Relaxed point defects in YAlSi (Cmcm)

Each is one defect in a periodic cell, named by the atoms that it adds and removes. Nearby atoms may have rearranged, and its site needn't be the most stable one. Unless it was free, the lattice is the bulk crystal's, which may come from another functional.

One Y vacancy (Al16Si16Y15), relaxed in r2SCAN:
47
Lattice="7.9716 0 -5.7088 -15.9432 0 0 0 10.3277 0" pbc="T T T"
Al -4.003 0.014 -5.701
Al 4.003 0.014 -5.701
Al -6.031 5.12 -5.686
Al 6.031 5.12 -5.686
Si -1.985 1.007 -4.282
Si 1.985 1.007 -4.282
Si -9.927 1.059 -4.282
Si -6.017 1.059 -4.282
Y -3.965 3.133 -4.282
Y 3.965 3.133 -4.282
Y 0 3.165 -4.282
Si -7.972 6.163 -4.282
Si -4.013 6.165 -4.282
Si 0 6.177 -4.282
Si 4.013 6.165 -4.282
Y -9.953 8.312 -4.282
Y -5.99 8.312 -4.282
Y -1.985 8.3 -4.282
Y 1.985 8.3 -4.282
Al -11.94 0.014 -2.862
Al -4.003 0.014 -2.862
Al -9.913 5.12 -2.877
Al -6.031 5.12 -2.877
Al -1.998 5.178 -2.852
Al 1.998 5.178 -2.852
Al -7.972 0.009 -2.847
Al 0 0.002 -2.842
Y -9.937 2.036 -1.459
Y -6.006 2.036 -1.459
Y -13.978 2.036 -1.395
Y -1.965 2.036 -1.395
Si -11.957 4.169 -1.427
Si -7.972 4.181 -1.413
Si -3.986 4.169 -1.427
Si 0 4.181 -1.441
Y -11.957 7.184 -1.427
Y -7.972 7.2 -1.432
Y -3.986 7.184 -1.427
Y 0 7.2 -1.422
Si -9.974 9.317 -1.415
Si -5.969 9.317 -1.415
Si -2.002 9.317 -1.439
Si 2.002 9.317 -1.439
Al -7.972 0.002 -0.012
Al 0 0.009 -0.008
Al -9.97 5.178 -0.002
Al -5.973 5.178 -0.002

One Al vacancy (Al15Si16Y16), relaxed in r2SCAN:
47
Lattice="7.9716 0 -5.7088 -15.9432 0 0 0 10.3277 0" pbc="T T T"
Si -9.941 0.991 -4.292
Si -6.002 0.991 -4.292
Si -1.988 0.995 -4.282
Si 1.988 0.995 -4.282
Y -3.988 3.128 -4.269
Y 0 3.131 -4.268
Y 3.988 3.128 -4.269
Si -7.972 6.207 -4.293
Si -3.991 6.182 -4.287
Si 0 6.163 -4.293
Si 3.991 6.182 -4.287
Y -5.968 8.326 -4.295
Y -1.998 8.305 -4.294
Y 1.998 8.305 -4.294
Y 5.968 8.326 -4.295
Y -7.972 3.16 -4.245
Al -3.986 0 -2.854
Al 3.986 0 -2.854
Al -7.972 0.055 -2.898
Al -9.964 5.175 -2.858
Al -5.979 5.175 -2.858
Al -1.992 5.153 -2.851
Al 1.992 5.153 -2.851
Al 0 10.273 -2.811
Y 0 7.168 -1.464
Y -13.94 2.002 -1.414
Y -9.97 2.023 -1.415
Y -5.973 2.023 -1.415
Y -2.003 2.002 -1.414
Si -11.963 4.146 -1.422
Si -3.98 4.146 -1.422
Si 0 4.121 -1.416
Si -7.972 4.164 -1.416
Y -11.959 7.199 -1.44
Y -7.972 7.197 -1.441
Y -3.984 7.199 -1.44
Si -9.96 9.332 -1.426
Si -5.984 9.332 -1.426
Si -1.97 9.336 -1.417
Si 1.97 9.336 -1.417
Al -11.967 0 0
Al -7.972 0 0
Al -3.976 0 0
Al -13.946 5.164 0
Al -9.968 5.164 0
Al -5.975 5.164 0
Al -1.998 5.164 0

One Si vacancy (Al16Si15Y16), relaxed in r2SCAN:
47
Lattice="7.9716 0 -5.7088 -15.9432 0 0 0 10.3277 0" pbc="T T T"
Al -1.98 5.148 -5.702
Al 1.98 5.148 -5.702
Al -5.945 5.2 -5.694
Al 5.945 5.2 -5.694
Al -7.972 10.286 -5.699
Si -9.946 1.021 -4.282
Si -5.997 1.021 -4.282
Si -1.997 1.021 -4.282
Si 1.997 1.021 -4.282
Y -3.989 3.149 -4.282
Y 3.989 3.149 -4.282
Y -7.972 3.229 -4.282
Y 0 3.15 -4.282
Si -3.931 6.169 -4.282
Si 0 6.195 -4.282
Si 3.931 6.169 -4.282
Y -5.939 8.283 -4.282
Y -1.995 8.315 -4.282
Y 1.995 8.315 -4.282
Y 5.939 8.283 -4.282
Al -11.951 0 -2.855
Al -3.992 0 -2.855
Al 0 -0.001 -2.852
Al -1.98 5.148 -2.861
Al 1.98 5.148 -2.861
Al -9.999 5.2 -2.869
Al -5.945 5.2 -2.869
Al -7.972 10.286 -2.864
Si -7.972 4.18 -1.475
Y -9.962 2.01 -1.423
Y -5.981 2.01 -1.423
Y -1.991 2.01 -1.431
Y 1.991 2.01 -1.431
Si -11.957 4.148 -1.427
Si -3.986 4.148 -1.427
Si 0 4.18 -1.379
Y -11.957 7.174 -1.427
Y -7.972 7.168 -1.412
Y -3.986 7.174 -1.427
Y 0 7.168 -1.442
Si -9.96 9.306 -1.429
Si -5.983 9.306 -1.429
Si -1.988 9.306 -1.425
Si 1.988 9.306 -1.425
Al -11.963 0 0
Al -7.972 -0.001 -0.002
Al -3.98 0 0
